Relaxed structures from a DFT study of an ordered monolayer of the thiol C6H6S (R-SH → RS* + ½ H2, R = phenyl) on bare Ta(110)

They can include metastable forms, forms that only their symmetry keeps from distorting, and reference structures, such as a clean host or a free molecule. Many lattices were held, and may come from another functional. Learned potentials proposed many of the starting structures, and made any amorphous part.

A slab (12 C, 10 H, 2 S and 20 Ta atoms), relaxed in rev-vdW-DF2 with the first 10 atoms held:
44
Lattice="-6.6556 2.6893 0 -0.9508 -5.3786 0 0 0 30" pbc="T T F"
Ta -2.852 -4.034 1
Ta -6.656 -1.345 1
Ta -3.803 -1.345 1
Ta -0.951 -1.345 1
Ta -4.754 1.345 1
Ta -4.754 -2.689 3.329
Ta -1.902 -2.689 3.329
Ta -5.705 0 3.329
Ta -2.852 0 3.329
Ta 0 0 3.329
Ta -3.827 -1.378 5.588
Ta -0.938 -1.315 5.617
Ta -2.858 -4.029 5.654
Ta -6.668 -1.337 5.652
Ta -4.747 1.348 5.709
Ta -1.835 -2.572 7.912
Ta -2.979 -0.146 7.861
Ta -1.001 -5.269 8.031
Ta -5.757 -0.036 7.999
Ta -4.717 -2.649 8.056
S -2.878 -4.095 9.518
S -5.305 1.69 9.722
H -3.312 -0.735 10.946
C -3.129 -4.31 11.281
C -5.579 1.922 11.471
H -5.328 -1.67 11.579
H -6.773 0.141 11.609
C -2.936 -0.028 11.696
H -2.1 -2.507 11.857
C -5.948 -2.378 12.138
C -2.651 -3.38 12.203
C -6.363 0.993 12.155
C -3.218 -0.184 13.051
H -3.813 -1.036 13.376
C -6.171 -2.232 13.508
C -6.587 1.16 13.52
C -2.93 -3.559 13.558
H -5.726 -1.389 14.041
C -2.741 0.733 13.986
H -0.547 -2.253 14.056
C -6.016 2.235 14.202
H -2.57 -2.827 14.286
H -2.973 0.608 15.047
H -6.19 2.362 15.273

A slab (12 C, 10 H, 2 S and 20 Ta atoms), relaxed in rev-vdW-DF2 with the first 10 atoms held:
44
Lattice="-6.6556 2.6893 0 -0.9508 -5.3786 0 0 0 30" pbc="T T F"
Ta -2.852 -4.034 1
Ta -6.656 -1.345 1
Ta -3.803 -1.345 1
Ta -0.951 -1.345 1
Ta -4.754 1.345 1
Ta -4.754 -2.689 3.329
Ta -1.902 -2.689 3.329
Ta -5.705 0 3.329
Ta -2.852 0 3.329
Ta 0 0 3.329
Ta -0.933 -1.355 5.638
Ta -3.801 -1.313 5.601
Ta -4.756 1.35 5.648
Ta -2.862 -4.036 5.67
Ta -6.673 -1.372 5.658
Ta -4.644 -2.576 7.868
Ta -1.921 -2.63 7.944
Ta -2.87 -0.031 7.947
Ta -0.092 -0.107 7.999
Ta -5.77 -0.065 8.062
S -4.376 1.228 9.608
S -7.314 -1.06 9.768
H -1.439 -1.255 11.031
H -3.862 -2.414 11.376
C -4.076 1.15 11.371
C -0.957 -3.312 11.487
H -5.143 -0.7 11.607
C -1.272 -1.994 11.825
C -4.317 -3.198 11.987
C -4.623 0.107 12.117
H -7.143 -2.611 12.194
C -7.41 -1.59 12.475
C -1.365 -1.643 13.172
C -4.215 -3.189 13.377
H -1.631 -0.618 13.438
C -4.514 0.131 13.507
C -0.854 -3.915 13.819
H -3.67 -2.386 13.865
H -4.97 -0.665 14.093
C -3.849 1.179 14.142
C -1.143 -2.595 14.17
H -7.34 -1.982 14.591
H -1.211 -2.308 15.223
H -3.775 1.204 15.233

A slab (12 C, 10 H, 2 S and 20 Ta atoms), relaxed in rev-vdW-DF2 with the first 10 atoms held:
44
Lattice="-6.6556 2.6893 0 -0.9508 -5.3786 0 0 0 30" pbc="T T F"
Ta -2.852 -4.034 1
Ta -6.656 -1.345 1
Ta -3.803 -1.345 1
Ta -0.951 -1.345 1
Ta -4.754 1.345 1
Ta -4.754 -2.689 3.329
Ta -1.902 -2.689 3.329
Ta -5.705 0 3.329
Ta -2.852 0 3.329
Ta 0 0 3.329
Ta -0.933 -1.357 5.637
Ta -3.8 -1.314 5.601
Ta -4.756 1.348 5.648
Ta -2.86 -4.035 5.669
Ta -6.673 -1.375 5.658
Ta -4.646 -2.579 7.869
Ta -1.923 -2.629 7.945
Ta -2.868 -0.03 7.946
Ta -0.092 -0.111 7.998
Ta -5.769 -0.071 8.063
S -4.376 1.222 9.609
S -7.314 -1.067 9.76
H -1.409 -1.289 11.1
H -3.851 -2.435 11.376
C -4.062 1.127 11.368
C -0.938 -3.363 11.491
H -5.125 -0.725 11.602
C -1.241 -2.053 11.87
C -4.298 -3.224 11.986
H -7.134 -2.684 12.137
C -4.6 0.079 12.113
C -7.39 -1.67 12.449
C -1.32 -1.741 13.228
C -4.18 -3.228 13.375
H -1.577 -0.723 13.526
C -4.476 0.091 13.502
C -0.818 -4.034 13.804
H -3.631 -2.428 13.863
H -4.926 -0.711 14.086
C -3.803 1.133 14.138
C -1.095 -2.724 14.196
H -7.297 -2.123 14.552
H -3.716 1.15 15.228
H -1.153 -2.469 15.258

A slab (12 C, 10 H, 2 S and 24 Ta atoms), relaxed in rev-vdW-DF2 with the first 12 atoms held:
48
Lattice="-4.754 5.3786 0 -3.8032 -5.3786 0 0 0 30" pbc="T T F"
Ta -2.852 -4.034 1
Ta -6.656 -1.345 1
Ta -3.803 -1.345 1
Ta -0.951 -1.345 1
Ta -4.754 1.345 1
Ta -1.902 1.345 1
Ta -4.754 -2.689 3.329
Ta -1.902 -2.689 3.329
Ta -5.705 0 3.329
Ta -2.852 0 3.329
Ta 0 0 3.329
Ta -3.803 2.689 3.329
Ta -7.597 1.349 5.633
Ta -4.754 1.322 5.601
Ta -1.9 1.363 5.583
Ta -3.805 -1.354 5.672
Ta -6.652 -1.337 5.686
Ta -5.705 4.028 5.685
Ta -8.468 0.07 7.93
Ta -2.701 0.128 7.906
Ta -3.954 2.569 7.939
Ta -4.877 -2.82 7.995
Ta -1.99 -2.748 7.951
Ta -5.578 0.096 8.053
S -3.595 -1.405 9.551
S -7.033 -1.2 9.615
H -5.028 2.614 11.2
C -3.553 -1.333 11.342
H -2.834 0.705 11.347
C -7.406 -1.15 11.365
H -4.262 -3.365 11.571
H -6.047 0.483 11.76
C -4.535 3.321 11.878
C -3.148 -0.147 11.961
C -3.96 -2.445 12.084
C -6.769 -0.218 12.188
C -4.83 3.35 13.241
C -3.171 -0.069 13.353
C -3.974 -2.354 13.477
C -7.064 -0.21 13.552
H -5.574 2.66 13.646
H -2.871 0.86 13.845
H -4.293 -3.217 14.067
C -3.587 -1.169 14.111
C -4.19 4.268 14.08
H -6.558 0.504 14.208
H -4.42 4.284 15.148
H -3.611 -1.102 15.202

A slab (12 C, 10 H, 2 S and 24 Ta atoms), relaxed in rev-vdW-DF2 with the first 12 atoms held:
48
Lattice="-8.5573 0 0 -0.9508 -5.3786 0 0 0 30" pbc="T T F"
Ta -8.557 -4.034 1
Ta -5.705 -4.034 1
Ta -2.852 -4.034 1
Ta -6.656 -1.345 1
Ta -3.803 -1.345 1
Ta -0.951 -1.345 1
Ta -7.607 -2.689 3.329
Ta -4.754 -2.689 3.329
Ta -1.902 -2.689 3.329
Ta -5.705 0 3.329
Ta -2.852 0 3.329
Ta 0 0 3.329
Ta -3.814 -1.378 5.61
Ta -6.654 -1.349 5.603
Ta -0.945 -1.316 5.596
Ta -8.554 -4.028 5.694
Ta -5.702 -4.038 5.698
Ta -2.855 -4.043 5.66
Ta -1.748 -2.538 7.904
Ta -2.998 -0.159 7.942
Ta -7.547 -2.565 7.962
Ta -5.84 -0.133 7.966
Ta -0.108 -0.006 7.969
Ta -4.645 -2.668 8.067
S -2.756 -4.077 9.505
S -6.208 -3.828 9.648
C -2.715 -4.132 11.296
C -6.445 -3.684 11.414
H -3.083 -0.463 11.372
H -7.806 -5.362 11.501
H -1.372 -2.445 11.455
H -5.127 -1.977 11.563
C -3.461 -5.113 11.956
C -1.964 -3.188 12
C -7.274 -4.594 12.073
C -5.767 -2.677 12.11
C -3.467 -5.133 13.35
C -1.977 -3.223 13.395
C -7.414 -4.497 13.458
C -5.914 -2.597 13.494
H -3.111 -0.507 13.875
H -8.071 -5.198 13.979
H -1.384 -2.496 13.954
H -5.379 -1.82 14.046
C -2.731 -4.188 14.07
C -6.733 -3.506 14.17
H -2.745 -4.203 15.163
H -6.84 -3.441 15.256

A slab (12 C, 10 H, 2 S and 24 Ta atoms), relaxed in rev-vdW-DF2 with the first 12 atoms held:
48
Lattice="-8.5573 0 0 -0.9508 -5.3786 0 0 0 30" pbc="T T F"
Ta -8.557 -4.034 1
Ta -5.705 -4.034 1
Ta -2.852 -4.034 1
Ta -6.656 -1.345 1
Ta -3.803 -1.345 1
Ta -0.951 -1.345 1
Ta -7.607 -2.689 3.329
Ta -4.754 -2.689 3.329
Ta -1.902 -2.689 3.329
Ta -5.705 0 3.329
Ta -2.852 0 3.329
Ta 0 0 3.329
Ta -3.818 -1.386 5.6
Ta -6.65 -1.338 5.613
Ta -0.943 -1.318 5.6
Ta -8.555 -4.031 5.685
Ta -5.701 -4.04 5.709
Ta -2.857 -4.042 5.66
Ta -7.547 -2.566 7.929
Ta -1.749 -2.554 7.914
Ta -3.013 -0.188 7.912
Ta -1.05 -5.378 7.957
Ta -5.838 -0.097 8.007
Ta -4.657 -2.671 8.078
S -2.8 -4.116 9.491
S -6.252 -3.752 9.713
H -1.272 -1.007 11.192
C -2.872 -4.321 11.278
C -6.868 -3.263 11.324
H -8.266 -4.907 11.436
H -5.619 -1.501 11.409
H -3.513 -2.29 11.604
C -1.62 -0.188 11.834
C -6.336 -2.13 11.947
C -7.836 -4.046 11.957
C -3.304 -3.257 12.068
C -6.732 -1.819 13.248
C -1.785 -0.369 13.208
C -8.239 -3.713 13.251
C -3.477 -3.454 13.439
H -1.551 -1.339 13.648
H -9.001 -4.32 13.745
H -6.307 -0.943 13.743
C -7.672 -2.617 13.907
C -3.203 -4.699 14.009
H -3.842 -2.632 14.059
H -7.974 -2.374 14.929
H -3.345 -4.852 15.081

A slab (24 Ta atoms), relaxed in rev-vdW-DF2 with the first 12 atoms held:
24
Lattice="-4.754 5.3786 0 -3.8032 -5.3786 0 0 0 30" pbc="T T F"
Ta -2.852 -4.034 1
Ta -6.656 -1.345 1
Ta -3.803 -1.345 1
Ta -0.951 -1.345 1
Ta -4.754 1.345 1
Ta -1.902 1.345 1
Ta -4.754 -2.689 3.329
Ta -1.902 -2.689 3.329
Ta -5.705 0 3.329
Ta -2.852 0 3.329
Ta 0 0 3.329
Ta -3.803 2.689 3.329
Ta -2.855 -4.033 5.666
Ta -6.657 -1.343 5.667
Ta -3.805 -1.343 5.668
Ta -0.953 -1.343 5.668
Ta -4.756 1.346 5.666
Ta -1.904 1.346 5.667
Ta -4.761 -2.685 7.915
Ta -1.907 -2.687 7.915
Ta -5.71 0.005 7.915
Ta -2.858 0.005 7.914
Ta -0.002 0.002 7.915
Ta -3.81 2.693 7.915

A slab (12 C, 10 H, 2 S and 28 Ta atoms), relaxed in rev-vdW-DF2 with the first 14 atoms held:
52
Lattice="0 8.0679 0 -6.6556 2.6893 0 0 0 30" pbc="T T F"
Ta -1.902 1.345 1
Ta -5.705 4.034 1
Ta -2.852 4.034 1
Ta 0 4.034 1
Ta -3.803 6.723 1
Ta -0.951 6.723 1
Ta -4.754 9.412 1
Ta 0 0 3.329
Ta -3.803 2.689 3.329
Ta -0.951 2.689 3.329
Ta -4.754 5.379 3.329
Ta -1.902 5.379 3.329
Ta -5.705 8.068 3.329
Ta -2.852 8.068 3.329
Ta -1.909 1.367 5.634
Ta -2.86 4.049 5.646
Ta -0.941 6.758 5.605
Ta -4.758 9.383 5.604
Ta -5.713 4.03 5.694
Ta -0.011 4.057 5.653
Ta -3.822 6.689 5.665
Ta -1.859 5.505 7.863
Ta -2.865 8.095 7.869
Ta -3.902 2.599 7.993
Ta -1.059 2.792 7.975
Ta -0.023 8.069 8.036
Ta -4.828 5.326 8.106
Ta -5.748 7.987 8.11
C -5.241 9.766 9.481
S -2.928 4.196 9.64
S -6.543 4.42 9.786
C -3.928 7.746 9.795
C -3.851 9.223 9.759
H -2.977 7.183 9.997
C -6.364 9.211 10.171
C -5.124 7.099 10.253
H -0.593 7.105 10.47
C -6.309 7.831 10.509
H -3.331 1.602 10.617
H -5.078 6.066 10.604
H -0.484 4.656 11.016
H -1.753 2.187 11.442
C -2.725 4.124 11.45
H -3.499 6.126 11.788
C -2.132 3.006 12.053
C -3.088 5.225 12.237
C -1.948 2.977 13.436
C -2.898 5.185 13.62
H -1.478 2.102 13.891
C -2.339 4.059 14.227
H -3.188 6.049 14.222
H -2.194 4.032 15.308

A slab (12 C, 10 H, 2 S and 28 Ta atoms), relaxed in rev-vdW-DF2 with the first 14 atoms held:
52
Lattice="-9.5081 2.6893 0 -0.9508 -5.3786 0 0 0 30" pbc="T T F"
Ta -2.852 -4.034 1
Ta -9.508 -1.345 1
Ta -6.656 -1.345 1
Ta -3.803 -1.345 1
Ta -0.951 -1.345 1
Ta -7.606 1.345 1
Ta -4.754 1.345 1
Ta -7.606 -2.689 3.329
Ta -4.754 -2.689 3.329
Ta -1.902 -2.689 3.329
Ta -8.557 0 3.329
Ta -5.705 0 3.329
Ta -2.852 0 3.329
Ta 0 0 3.329
Ta -2.837 -3.997 5.592
Ta -9.475 -1.352 5.619
Ta -4.784 1.306 5.62
Ta -6.64 -1.337 5.701
Ta -3.807 -1.35 5.661
Ta -0.95 -1.34 5.668
Ta -7.599 1.34 5.681
Ta -4.868 -2.829 7.898
Ta -10.428 -2.58 7.899
Ta -2.724 0.152 7.894
Ta -7.61 -2.787 7.964
Ta -1.931 -2.669 7.997
Ta -8.521 -0.111 8.031
Ta -5.639 -0.058 8.213
S -3.686 -1.417 9.502
S -0.438 -1.484 9.715
C -7.15 1.013 9.843
H -8.209 -3.208 9.92
C -8.424 0.347 10.208
C -6.01 0.511 10.638
H -5.114 1.137 10.639
C -8.515 -0.673 11.175
C -3.371 -1.581 11.264
H -9.499 -1.124 11.347
H -2.115 0.176 11.339
H -4.569 -3.361 11.434
C -6.188 -0.395 11.692
C -7.406 -1.036 11.934
C -2.551 -0.651 11.907
C -3.936 -2.646 11.964
H -5.351 -0.576 12.365
H -7.495 -1.785 12.724
C -3.709 -2.764 13.335
C -2.294 -0.801 13.271
H -1.632 -0.093 13.774
H -4.182 -3.575 13.892
C -2.882 -1.846 13.99
H -2.694 -1.946 15.061

A slab (12 C, 10 H, 2 S and 28 Ta atoms), relaxed in rev-vdW-DF2 with the first 14 atoms held:
52
Lattice="0 8.0679 0 -6.6556 2.6893 0 0 0 30" pbc="T T F"
Ta -1.902 1.345 1
Ta -5.705 4.034 1
Ta -2.852 4.034 1
Ta 0 4.034 1
Ta -3.803 6.723 1
Ta -0.951 6.723 1
Ta -4.754 9.412 1
Ta 0 0 3.329
Ta -3.803 2.689 3.329
Ta -0.951 2.689 3.329
Ta -4.754 5.379 3.329
Ta -1.902 5.379 3.329
Ta -5.705 8.068 3.329
Ta -2.852 8.068 3.329
Ta -1.922 1.319 5.623
Ta -6.644 6.724 5.647
Ta -0.947 6.7 5.637
Ta -4.743 9.435 5.59
Ta -2.837 4.037 5.704
Ta -5.712 4.055 5.674
Ta -3.806 6.713 5.671
Ta -0.015 8.028 7.849
Ta -5.596 8.207 7.856
Ta -1.035 2.493 7.952
Ta -1.878 5.327 8.037
Ta -4.805 5.437 8.012
Ta -3.868 2.698 8.061
Ta -2.848 8.047 8.097
S -6.627 6.769 9.496
C -2.483 1.795 9.802
S -3.411 4.559 9.9
H -1.425 2.178 9.982
C -3.54 2.739 10.277
H -1.677 7.876 10.338
C -2.587 8.498 10.387
C -4.445 2.358 11.282
C -0.231 4.08 11.282
H -1.109 6.049 11.308
C -3.549 8.184 11.355
H -6.053 4.802 11.49
H -5.153 3.102 11.655
H -3.555 7.172 11.775
C -4.458 9.138 11.818
C -0.852 5.167 11.899
C -6.535 5.633 12.01
H -5.184 8.877 12.588
C -1.14 5.102 13.263
C -0.162 2.889 13.376
H -1.636 5.946 13.749
C -0.798 3.965 14.002
H -6.548 4.689 13.951
H -1.028 3.918 15.069
